Relaxed structures from a DFT study of these cases:
- (2,4-dimethylpentadienyl)(ethylcyclopentadienyl)ruthenium adsorbed on a full inhibitor layer of butylphosphonic acid (bound by BuPO3H2 → PC4H10O3* + ½ H2; 5.7 per nm²) on bare Ru(0001)
- the reaction [C4H10O3P]H* + Ru(EtCp)(dmpd) → [C4H10O3P]Ru(EtCp)* + Hdmpd (Ru(EtCp)(dmpd) = (2,4-dimethylpentadienyl)(ethylcyclopentadienyl)ruthenium) at a full inhibitor layer of butylphosphonic acid (bound by BuPO3H2 → PC4H10O3* + ½ H2; 5.7 per nm²) on bare Ru(0001)
- the reaction Ru(EtCp)(dmpd) → C14H19Ru* + H* (by C-H scission; Ru(EtCp)(dmpd) = (2,4-dimethylpentadienyl)(ethylcyclopentadienyl)ruthenium) at a full inhibitor layer of butylphosphonic acid (bound by BuPO3H2 → PC4H10O3* + ½ H2; 5.7 per nm²) on bare Ru(0001)
- (2,4-dimethylpentadienyl)(ethylcyclopentadienyl)ruthenium adsorbed on a full inhibitor layer of butylphosphonic acid (bound by BuPO3H2 → PC4H10O3* + ½ H2; 5.7 per nm²), less one molecule per cell, on bare Ru(0001)
- the reaction Ru(EtCp)(dmpd) → C14H19Ru* + H* (by C-H scission; Ru(EtCp)(dmpd) = (2,4-dimethylpentadienyl)(ethylcyclopentadienyl)ruthenium) at a full inhibitor layer of butylphosphonic acid (bound by BuPO3H2 → PC4H10O3* + ½ H2; 5.7 per nm²), less one molecule per cell, on bare Ru(0001)
- the reaction [C4H10O3P]H* + Ru(EtCp)(dmpd) → [C4H10O3P]Ru(EtCp)* + Hdmpd (Ru(EtCp)(dmpd) = (2,4-dimethylpentadienyl)(ethylcyclopentadienyl)ruthenium) at a full inhibitor layer of butylphosphonic acid (bound by BuPO3H2 → PC4H10O3* + ½ H2; 5.7 per nm²), less one molecule per cell, on bare Ru(0001)

They can include metastable forms and reference structures, such as a clean host or a free molecule. Learned potentials proposed many of the starting structures, and made any amorphous part.

A slab (C46H100O24P8Ru101), relaxed in r2SCAN+rVV10 with the first 50 atoms held:
279
Lattice="13.485 0 0 -6.7425 11.6784 0 0 0 35" pbc="T T F"
Ru 0 1.557 6
Ru 2.697 1.557 6
Ru 5.394 1.557 6
Ru 8.091 1.557 6
Ru 10.788 1.557 6
Ru -1.349 3.893 6
Ru 1.348 3.893 6
Ru 4.045 3.893 6
Ru 6.742 3.893 6
Ru 9.439 3.893 6
Ru -2.697 6.229 6
Ru 0 6.229 6
Ru 2.697 6.229 6
Ru 5.394 6.229 6
Ru 8.091 6.229 6
Ru -4.046 8.564 6
Ru -1.349 8.564 6
Ru 1.348 8.564 6
Ru 4.045 8.564 6
Ru 6.742 8.564 6
Ru -5.394 10.9 6
Ru -2.697 10.9 6
Ru 0 10.9 6
Ru 2.697 10.9 6
Ru 5.394 10.9 6
Ru 1.348 0.779 8.126
Ru 4.045 0.779 8.126
Ru 6.742 0.779 8.126
Ru 9.439 0.779 8.126
Ru 12.136 0.779 8.126
Ru 0 3.114 8.126
Ru 2.697 3.114 8.126
Ru 5.394 3.114 8.126
Ru 8.091 3.114 8.126
Ru 10.788 3.114 8.126
Ru -1.349 5.45 8.126
Ru 1.348 5.45 8.126
Ru 4.045 5.45 8.126
Ru 6.742 5.45 8.126
Ru 9.439 5.45 8.126
Ru -2.697 7.786 8.126
Ru 0 7.786 8.126
Ru 2.697 7.786 8.126
Ru 5.394 7.786 8.126
Ru 8.091 7.786 8.126
Ru -4.046 10.121 8.126
Ru -1.349 10.121 8.126
Ru 1.348 10.121 8.126
Ru 4.045 10.121 8.126
Ru 6.742 10.121 8.126
Ru 5.403 1.552 10.249
Ru 10.779 1.551 10.244
Ru 0 6.226 10.234
Ru -1.351 8.563 10.25
Ru 0.004 1.561 10.254
Ru 2.702 1.561 10.262
Ru 8.1 1.559 10.267
Ru -1.355 3.89 10.252
Ru 1.344 3.894 10.257
Ru 4.044 3.89 10.257
Ru 6.748 3.895 10.267
Ru 9.433 3.898 10.259
Ru -2.705 6.223 10.251
Ru 2.698 6.229 10.251
Ru 5.399 6.229 10.252
Ru 8.09 6.233 10.254
Ru -4.057 8.564 10.262
Ru 1.351 8.562 10.274
Ru 4.047 8.573 10.255
Ru 6.744 8.566 10.265
Ru -5.396 10.901 10.265
Ru -2.694 10.897 10.257
Ru 0.02 10.887 10.272
Ru 2.696 10.89 10.286
Ru 5.394 10.901 10.266
Ru 1.365 0.793 12.296
Ru 4.071 0.78 12.281
Ru 6.755 0.763 12.28
Ru 9.438 0.774 12.318
Ru 12.126 0.82 12.269
Ru -0.04 3.131 12.29
Ru 2.685 3.13 12.294
Ru 5.382 3.108 12.277
Ru 8.112 3.135 12.317
Ru 10.771 3.151 12.27
Ru -1.392 5.432 12.263
Ru 4.045 5.449 12.288
Ru 9.466 5.437 12.273
Ru 1.336 5.466 12.277
Ru 6.75 5.454 12.316
Ru -0.035 7.747 12.275
Ru -2.723 7.759 12.279
Ru 2.741 7.778 12.286
Ru 5.398 7.793 12.254
Ru 8.073 7.784 12.325
Ru -4.048 10.13 12.292
Ru -1.328 10.114 12.282
Ru 4.076 10.118 12.327
Ru 6.74 10.124 12.31
Ru 1.37 10.061 12.364
O 12.031 0.944 14.343
O 4.135 0.745 14.403
O 5.279 3.154 14.37
O -0.188 3.331 14.421
O 6.588 5.32 14.449
O 1.279 5.442 14.403
O -0.381 7.552 14.354
O -1.255 10.005 14.374
O -4.001 10.221 14.448
O 9.283 0.74 14.465
O 6.795 0.902 14.486
O 8.192 3.069 14.468
O 4.073 5.397 14.478
O 3.221 7.712 14.489
O -2.77 7.946 14.542
O 8.092 7.926 14.458
O 4.299 10.19 14.512
O 1.631 0.757 14.559
O 2.335 3.168 14.611
H -3.491 8.625 14.637
O 1.522 9.536 14.65
H 5.975 1.425 14.664
H 2.051 2.185 14.655
H 3.55 6.75 14.694
O 6.699 10.556 14.681
H -6.091 11.297 14.667
P 8.172 1.636 14.947
P 1.033 4.045 14.945
P 5.312 4.583 14.907
P -1.33 8.595 14.898
P -3.795 11.652 14.93
H 5.555 8.531 15.034
P 5.274 11.256 14.97
H 1.13 6.683 15.47
P 2.232 8.503 15.457
H 7.455 5.666 15.635
O 5.873 7.909 15.72
P 7.451 7.715 15.779
O 1.433 7.343 16.159
H -0.676 5.631 16.378
O 7.718 6.305 16.392
C 8.019 1.604 16.739
C 0.936 4.214 16.726
C 5.358 4.384 16.705
C -1.304 8.686 16.695
H 7.727 9.804 16.741
C 5.15 11.525 16.747
C -3.743 11.611 16.73
H -1.095 1.935 16.835
H 4.111 9.014 16.78
H 2.903 10.279 16.764
H -1.083 10.836 16.799
H 10.828 0.033 16.914
H 6.956 1.778 16.946
H 4.823 3.45 16.894
H 6.409 4.187 16.944
C 3.046 9.208 16.892
H 3.026 2.077 17.003
H 1.81 4.804 17.023
H -2.347 8.607 17.024
H -3.152 10.745 17.031
H 8.226 0.578 17.064
H 8.697 3.62 17.094
C -0.358 4.919 17.149
H -0.795 7.798 17.068
H -4.381 8.768 17.09
C 8.012 8.806 17.069
H 0.391 9.969 17.061
H -4.766 11.404 17.052
H 0.254 0.892 17.233
H 1.022 3.233 17.201
H -1.168 4.185 17.203
H 5.011 6.474 17.203
H 4.567 1.298 17.288
C -0.678 9.944 17.287
H 5.39 10.594 17.268
C 12.657 1.014 17.363
C 3.488 1.184 17.441
H 9.919 2.408 17.401
C 8.849 2.62 17.515
C 4.816 5.484 17.617
H 3.725 5.393 17.683
H -2.193 6.528 18.271
H 0.439 6.523 18.321
C 2.602 8.78 18.29
H 6.336 8.468 18.383
C 7.43 8.503 18.448
H 1.52 8.871 18.407
C -0.214 5.657 18.476
H 2.836 7.725 18.455
H 7.75 7.509 18.777
C -0.914 9.991 18.791
C 3.159 1.113 18.929
C 12.307 1.102 18.851
H 11.214 1.153 18.944
H 6.487 5.644 18.946
H 6.088 0.452 19.032
H 2.078 0.973 19.036
C 8.457 2.611 18.989
C 5.423 5.387 19.015
C -1.561 6.078 19.042
H -1.997 9.985 18.973
H 7.375 2.782 19.059
H -5.897 10.543 19.104
H 3.127 10.704 19.095
H -0.933 3.224 19.18
H 0.307 5.019 19.2
H -0.537 9.067 19.246
H 4.388 9.51 19.24
H 12.596 0.165 19.341
H 3.194 3.254 19.27
C 3.303 9.647 19.333
H 0.802 11.19 19.331
H 3.615 0.214 19.359
H 8.631 1.612 19.407
H 5.386 4.349 19.355
H 9.043 4.651 19.405
H -2.099 5.214 19.432
H 0.523 2.294 19.508
C 7.848 9.546 19.478
C -0.282 11.198 19.464
C -0.566 2.283 19.588
H -4.544 9.537 19.57
C 3.603 2.338 19.708
H 4.691 2.425 19.699
H 4.79 7.328 19.742
H 10.263 3.451 19.839
C 9.189 3.649 19.82
H -1.455 6.783 19.867
C 4.725 6.276 20.03
H 3.663 6.021 20.103
H -0.486 11.221 20.538
H -0.819 2.262 20.65
H 3.281 2.293 20.751
H -3.728 6.622 20.763
C 7.212 9.324 20.842
C 2.865 9.374 20.763
H 6.123 9.398 20.784
H 8.834 3.656 20.853
H 1.812 9.629 20.9
H 5.159 6.181 21.027
H 2.983 8.321 21.026
H -2.517 9.011 21.025
H 7.458 8.333 21.232
H 0.251 8.099 21.345
H 0.485 6.31 21.431
H 3.443 9.968 21.476
H 7.358 5.641 21.645
H 7.562 10.059 21.57
C -3.564 7.152 21.689
H -0.402 4.769 21.829
C -2.947 8.429 21.827
C 0.122 7.196 21.936
H -1.976 4.117 22.433
C -1.188 4.858 22.567
C 7.327 5.529 22.731
H 9.26 4.599 22.889
Ru -1.777 6.903 22.916
H 6.769 4.618 22.959
C 9.522 6.709 23
H 6.776 6.379 23.138
C -2.962 8.79 23.203
H 0.475 9.506 23.241
C 8.743 5.469 23.304
C 0.281 7.374 23.345
H -2.561 9.7 23.623
C -0.92 5.206 23.926
C -3.587 7.733 23.925
C 0.761 8.687 23.902
H 1.854 8.693 23.968
C -0.148 6.363 24.258
H 8.707 5.324 24.387
H 10.949 4.042 24.722
H 0.358 8.885 24.897
H -3.763 7.707 24.991
C -1.581 4.456 25.051
H -0.087 6.612 25.314
H -0.955 3.614 25.363
H -1.757 5.091 25.922

A slab (C32H80O24P8Ru100), relaxed in r2SCAN+rVV10 with the first 50 atoms held:
244
Lattice="13.485 0 0 -6.7425 11.6784 0 0 0 30" pbc="T T F"
Ru 0 1.557 6
Ru 2.697 1.557 6
Ru 5.394 1.557 6
Ru 8.091 1.557 6
Ru 10.788 1.557 6
Ru -1.349 3.893 6
Ru 1.348 3.893 6
Ru 4.045 3.893 6
Ru 6.742 3.893 6
Ru 9.439 3.893 6
Ru -2.697 6.229 6
Ru 0 6.229 6
Ru 2.697 6.229 6
Ru 5.394 6.229 6
Ru 8.091 6.229 6
Ru -4.046 8.564 6
Ru -1.349 8.564 6
Ru 1.348 8.564 6
Ru 4.045 8.564 6
Ru 6.742 8.564 6
Ru -5.394 10.9 6
Ru -2.697 10.9 6
Ru 0 10.9 6
Ru 2.697 10.9 6
Ru 5.394 10.9 6
Ru 1.348 0.779 8.126
Ru 4.045 0.779 8.126
Ru 6.742 0.779 8.126
Ru 9.439 0.779 8.126
Ru 12.136 0.779 8.126
Ru 0 3.114 8.126
Ru 2.697 3.114 8.126
Ru 5.394 3.114 8.126
Ru 8.091 3.114 8.126
Ru 10.788 3.114 8.126
Ru -1.349 5.45 8.126
Ru 1.348 5.45 8.126
Ru 4.045 5.45 8.126
Ru 6.742 5.45 8.126
Ru 9.439 5.45 8.126
Ru -2.697 7.786 8.126
Ru 0 7.786 8.126
Ru 2.697 7.786 8.126
Ru 5.394 7.786 8.126
Ru 8.091 7.786 8.126
Ru -4.046 10.121 8.126
Ru -1.349 10.121 8.126
Ru 1.348 10.121 8.126
Ru 4.045 10.121 8.126
Ru 6.742 10.121 8.126
Ru 5.404 1.552 10.248
Ru 10.78 1.551 10.243
Ru 0 6.226 10.235
Ru 0.004 1.562 10.255
Ru 2.702 1.561 10.262
Ru 8.1 1.559 10.266
Ru -1.354 3.891 10.253
Ru 1.344 3.894 10.259
Ru 4.044 3.89 10.257
Ru 6.747 3.895 10.266
Ru 9.433 3.898 10.258
Ru -2.704 6.224 10.252
Ru 2.697 6.228 10.252
Ru 5.399 6.229 10.251
Ru 8.091 6.233 10.252
Ru -4.055 8.564 10.262
Ru -1.35 8.563 10.252
Ru 1.35 8.562 10.275
Ru 4.047 8.573 10.254
Ru 6.743 8.566 10.263
Ru -5.396 10.901 10.264
Ru -2.693 10.896 10.257
Ru 0.02 10.886 10.274
Ru 2.696 10.89 10.285
Ru 5.394 10.902 10.265
Ru 1.366 0.793 12.297
Ru 4.071 0.78 12.279
Ru 6.755 0.764 12.282
Ru 9.438 0.773 12.315
Ru 12.126 0.821 12.269
Ru -0.042 3.131 12.294
Ru 2.684 3.129 12.295
Ru 5.383 3.108 12.277
Ru 8.111 3.135 12.313
Ru 10.771 3.151 12.27
Ru -1.391 5.432 12.264
Ru 4.045 5.448 12.288
Ru 9.466 5.437 12.272
Ru 1.336 5.466 12.28
Ru 6.75 5.454 12.314
Ru -0.034 7.746 12.277
Ru -2.722 7.76 12.283
Ru 2.743 7.777 12.285
Ru 5.398 7.793 12.253
Ru 8.074 7.784 12.318
Ru -4.047 10.13 12.29
Ru -1.326 10.114 12.287
Ru 4.076 10.118 12.325
Ru 6.74 10.125 12.309
Ru 1.372 10.06 12.365
O 12.032 0.944 14.345
O 4.137 0.742 14.394
O 5.283 3.155 14.372
O -0.203 3.339 14.436
O 6.591 5.325 14.445
O 1.274 5.44 14.412
O -0.379 7.547 14.355
O 8.085 7.925 14.437
O -1.244 10.003 14.383
O -4 10.218 14.448
O 9.286 0.74 14.458
O 6.797 0.912 14.495
O 8.199 3.073 14.456
O 4.074 5.394 14.483
O 3.244 7.713 14.482
O 4.3 10.191 14.51
O 1.635 0.751 14.567
O 2.323 3.165 14.604
O -2.767 7.962 14.557
H -3.467 8.668 14.637
O 1.536 9.531 14.647
H 5.986 1.453 14.664
H 2.043 2.18 14.654
H 3.568 6.747 14.688
O 6.7 10.554 14.671
H -6.088 11.295 14.664
P 8.18 1.641 14.942
P 5.318 4.584 14.908
P -1.319 8.593 14.909
P -3.788 11.65 14.93
P 1.026 4.043 14.955
H 5.555 8.531 15.038
P 5.276 11.254 14.968
H 1.167 6.66 15.452
P 2.25 8.497 15.45
H 7.464 5.675 15.63
O 5.882 7.917 15.727
P 7.46 7.723 15.766
O 1.455 7.331 16.142
O 7.732 6.316 16.383
H -0.555 5.701 16.591
C 8.061 1.636 16.735
C 0.997 4.185 16.743
C 5.383 4.382 16.704
C -1.27 8.677 16.71
H 7.751 9.82 16.704
C 5.156 11.514 16.746
C -3.707 11.614 16.728
H 4.128 9.022 16.776
H 2.893 10.264 16.798
H -1.049 10.826 16.796
H 10.837 0.032 16.917
H -1.055 1.917 16.857
H 4.844 3.453 16.9
H 6.437 4.173 16.919
C 3.059 9.193 16.896
H 7.006 1.827 16.967
H 3.087 2.081 16.975
H 8.784 3.649 16.978
H 1.92 4.72 16.997
H -4.347 8.789 17.023
C 8.047 8.826 17.034
H 0.428 9.965 17.044
H -3.114 10.747 17.024
H 8.269 0.617 17.079
H -0.746 7.791 17.071
H -2.306 8.589 17.057
H -4.723 11.418 17.075
H 0.277 0.846 17.236
H 4.628 1.293 17.23
H 1.071 3.188 17.186
H 5.032 6.473 17.208
H 9.991 2.43 17.311
C -0.216 4.94 17.303
C -0.637 9.941 17.288
H 5.387 10.576 17.26
C 12.683 0.985 17.371
C 3.552 1.191 17.413
C 8.929 2.669 17.446
H -1.059 4.25 17.408
C 4.876 5.483 17.638
H 3.792 5.376 17.77
C 2.619 8.71 18.275
H 0.822 6.422 18.432
H 2.903 7.664 18.415
H 6.408 8.521 18.401
C 7.505 8.529 18.429
H 1.531 8.742 18.37
C 0.127 5.602 18.637
H 7.811 7.526 18.74
H -1.718 6.747 18.783
C -0.845 10.014 18.796
C 3.26 1.14 18.909
C 12.34 1.057 18.861
C 8.586 2.754 18.929
H 6.624 5.661 18.856
H 6.16 0.482 18.966
H 2.183 0.998 19.043
H 11.251 1.145 18.961
H 7.512 2.951 19.027
C 5.57 5.399 18.995
H -1.922 10 19.006
H -5.783 10.557 19.115
H -0.801 3.161 19.226
H 3.291 3.285 19.223
H 9.231 4.805 19.171
H 3.027 10.627 19.163
H 12.599 0.099 19.33
H 3.73 0.249 19.339
H 5.561 4.363 19.342
H 0.677 4.889 19.262
H -0.447 9.106 19.264
H 4.335 9.484 19.327
H 0.875 11.232 19.288
H 8.758 1.78 19.404
C -1.082 6.115 19.407
C 3.241 9.571 19.37
C -0.209 11.243 19.426
H 0.606 2.157 19.54
H -4.408 9.541 19.486
C -5.504 9.552 19.452
C -0.482 2.196 19.618
H 4.806 2.469 19.618
H 10.442 3.607 19.625
C 3.719 2.377 19.66
C 9.374 3.833 19.651
H 4.935 7.332 19.747
H -1.7 5.291 19.766
C 4.935 6.284 20.055
H 3.895 5.993 20.23
H -0.777 6.701 20.276
H -0.407 11.301 20.499
H -0.738 2.168 20.679
H 3.43 2.343 20.712
H 9.078 3.924 20.698
C 2.744 9.212 20.763
H 1.659 9.33 20.827
H 6.323 9.346 20.835
C 7.415 9.298 20.842
H 5.465 6.22 21.007
H 2.978 8.175 21.01
H 7.696 8.305 21.202
H 3.194 9.85 21.526
H -5.708 10.033 21.563

A slab (C32H80O24P8Ru100), relaxed in r2SCAN+rVV10 with the first 50 atoms held:
244
Lattice="13.485 0 0 -6.7425 11.6784 0 0 0 30" pbc="T T F"
Ru 0 1.557 6
Ru 2.697 1.557 6
Ru 5.394 1.557 6
Ru 8.091 1.557 6
Ru 10.788 1.557 6
Ru -1.349 3.893 6
Ru 1.348 3.893 6
Ru 4.045 3.893 6
Ru 6.742 3.893 6
Ru 9.439 3.893 6
Ru -2.697 6.229 6
Ru 0 6.229 6
Ru 2.697 6.229 6
Ru 5.394 6.229 6
Ru 8.091 6.229 6
Ru -4.046 8.564 6
Ru -1.349 8.564 6
Ru 1.348 8.564 6
Ru 4.045 8.564 6
Ru 6.742 8.564 6
Ru -5.394 10.9 6
Ru -2.697 10.9 6
Ru 0 10.9 6
Ru 2.697 10.9 6
Ru 5.394 10.9 6
Ru 1.348 0.779 8.126
Ru 4.045 0.779 8.126
Ru 6.742 0.779 8.126
Ru 9.439 0.779 8.126
Ru 12.136 0.779 8.126
Ru 0 3.114 8.126
Ru 2.697 3.114 8.126
Ru 5.394 3.114 8.126
Ru 8.091 3.114 8.126
Ru 10.788 3.114 8.126
Ru -1.349 5.45 8.126
Ru 1.348 5.45 8.126
Ru 4.045 5.45 8.126
Ru 6.742 5.45 8.126
Ru 9.439 5.45 8.126
Ru -2.697 7.786 8.126
Ru 0 7.786 8.126
Ru 2.697 7.786 8.126
Ru 5.394 7.786 8.126
Ru 8.091 7.786 8.126
Ru -4.046 10.121 8.126
Ru -1.349 10.121 8.126
Ru 1.348 10.121 8.126
Ru 4.045 10.121 8.126
Ru 6.742 10.121 8.126
Ru 10.781 1.555 10.235
Ru -2.706 6.213 10.24
Ru -0.001 6.23 10.238
Ru 2.692 6.23 10.249
Ru -1.345 8.57 10.249
Ru 0.004 1.564 10.251
Ru 2.701 1.566 10.26
Ru 5.405 1.554 10.252
Ru 8.092 1.559 10.268
Ru -1.353 3.889 10.255
Ru 1.345 3.898 10.261
Ru 4.041 3.891 10.257
Ru 6.757 3.897 10.271
Ru 9.427 3.892 10.265
Ru 5.405 6.229 10.252
Ru 8.089 6.232 10.261
Ru -4.064 8.568 10.254
Ru 1.344 8.563 10.271
Ru 4.05 8.569 10.251
Ru 6.743 8.567 10.268
Ru -5.393 10.899 10.268
Ru -2.69 10.894 10.263
Ru 0.013 10.892 10.283
Ru 2.696 10.884 10.274
Ru 5.398 10.897 10.26
Ru -2.728 7.754 12.233
Ru 1.363 0.801 12.293
Ru 4.063 0.795 12.271
Ru 6.74 0.768 12.297
Ru 9.451 0.762 12.284
Ru 12.128 0.815 12.258
Ru -0.03 3.127 12.3
Ru 2.677 3.131 12.314
Ru 5.392 3.108 12.271
Ru 8.105 3.111 12.346
Ru 10.773 3.145 12.272
Ru -1.39 5.428 12.264
Ru 6.758 5.444 12.329
Ru 9.462 5.422 12.274
Ru 1.33 5.477 12.29
Ru 4.043 5.465 12.268
Ru -0.04 7.753 12.288
Ru 2.727 7.79 12.279
Ru 5.402 7.782 12.258
Ru 8.07 7.788 12.333
Ru -4.035 10.13 12.297
Ru -1.334 10.111 12.315
Ru 1.366 10.069 12.349
Ru 4.078 10.108 12.316
Ru 6.755 10.132 12.323
O 12.077 0.861 14.305
O 9.406 0.677 14.375
O 4.064 0.874 14.381
O -0.043 3.276 14.387
O 1.264 5.452 14.398
O 4.045 5.508 14.429
O -0.411 7.538 14.381
O -2.806 7.797 14.372
O -3.906 10.249 14.422
O 8.082 2.883 14.53
O 2.511 3.232 14.466
O 5.201 3.183 14.49
O 6.566 5.208 14.515
O 3.079 7.799 14.482
O -1.299 9.942 14.507
O 4.325 10.13 14.479
O 1.561 0.673 14.616
O 6.857 0.7 14.58
O 8.183 7.959 14.557
H -3.719 8.138 14.609
O 6.756 10.463 14.57
H -5.871 11.535 14.642
H 4.395 2.628 14.66
H 3.399 6.86 14.697
O 1.428 9.658 14.718
H 0.069 11.411 14.759
P 1.23 3.977 14.869
P -1.455 8.493 14.913
P 5.388 11.146 14.897
P -3.779 11.67 14.934
P 8.254 1.451 14.959
P 5.21 4.709 14.977
H 5.514 8.629 15.016
H 1.066 6.749 15.524
P 2.139 8.599 15.491
O 5.825 7.865 15.557
H 7.404 5.661 15.678
P 7.382 7.741 15.801
O 1.362 7.427 16.203
H -0.568 5.411 16.348
H -0.427 1.67 16.381
O 7.623 6.325 16.418
H 3.334 10.263 16.522
C 8.443 1.284 16.737
C 1.127 4.109 16.67
C -1.832 8.333 16.665
H -2.843 8.753 16.698
H -2.475 11.064 16.722
C -3.467 11.53 16.702
C 5.339 11.469 16.676
C 5.019 4.581 16.758
H -1.944 7.259 16.846
H 8.354 0.211 16.945
H 11.077 0.172 16.872
H 9.487 1.555 16.93
H 4.328 3.739 16.882
C 3.042 9.285 16.878
H 7.619 9.807 16.931
H 1.97 4.734 16.984
H 3.955 8.693 16.996
H 0.614 0.442 17.067
C -0.399 0.854 17.109
H 1.277 3.124 17.111
C -0.199 4.738 17.129
H 3.506 6.089 17.109
H -4.161 10.792 17.103
H 4 1.812 17.238
H -0.958 3.953 17.217
H 5.976 4.264 17.175
C 7.803 8.768 17.203
H 5.447 10.542 17.243
H 6.479 1.909 17.385
H 5.135 6.63 17.442
H -4.607 8.642 17.35
H 7.718 3.158 17.463
C 4.467 5.776 17.531
H -0.753 10.012 17.491
C 3.269 1.082 17.597
H 2.293 1.569 17.553
C 7.53 2.094 17.64
C -1.004 8.977 17.757
H -0.064 8.44 17.857
H 1.419 10.015 18.114
C 2.329 9.42 18.221
H 0.63 6.343 18.265
C -0.082 5.529 18.433
C -0.667 1.389 18.511
H 6.913 7.288 18.515
C 7.066 8.37 18.488
H 6.069 8.825 18.491
H 11.777 1.736 18.568
H -1.047 6.003 18.642
H 2.015 8.441 18.59
H -0.049 2.276 18.668
H 3.446 11.119 18.916
C 3.576 0.694 19.044
C 4.296 5.398 18.998
H -2.682 9.534 18.976
H 4.633 0.414 19.127
C 7.772 1.765 19.109
H 3.664 4.506 19.055
C -1.762 8.95 19.08
H 4.208 9.581 19.244
C 3.24 10.095 19.243
H 7.501 0.716 19.285
H 8.846 1.836 19.319
H -2.08 7.921 19.283
H -3.733 11.466 19.288
H 5.273 5.107 19.402
H 1.297 4.216 19.485
H 2.663 6.706 19.539
H 5.795 11.151 19.511
H 0.678 0.143 19.646
C 13.101 0.399 19.631
C 0.348 4.731 19.657
C 7.824 8.775 19.747
H -5.381 9.831 19.687
H 5.93 2.626 19.848
H 4.26 7.422 19.776
H -4.722 8.211 19.784
H 3.781 2.692 19.87
H 7.317 3.709 19.941
H -0.396 3.979 19.93
C 3.687 6.495 19.854
H 2.166 2.009 20.029
C 3.232 1.77 20.062
C 7 2.669 20.056
H -0.608 10.493 20.073
C -0.946 9.469 20.252
H -0.057 8.854 20.41
H 0.486 5.387 20.52
H 12.85 0.815 20.61
C 2.681 10.111 20.657
H 1.74 10.661 20.707
H 3.656 6.209 20.907
C 7.014 8.523 21.01
H 2.491 9.096 21.016
H 6.093 9.112 21.007
H 3.472 1.449 21.077
H 7.149 2.387 21.1
H 6.731 7.47 21.088
H -1.524 9.468 21.179
H 3.38 10.586 21.349
H 7.575 8.787 21.908
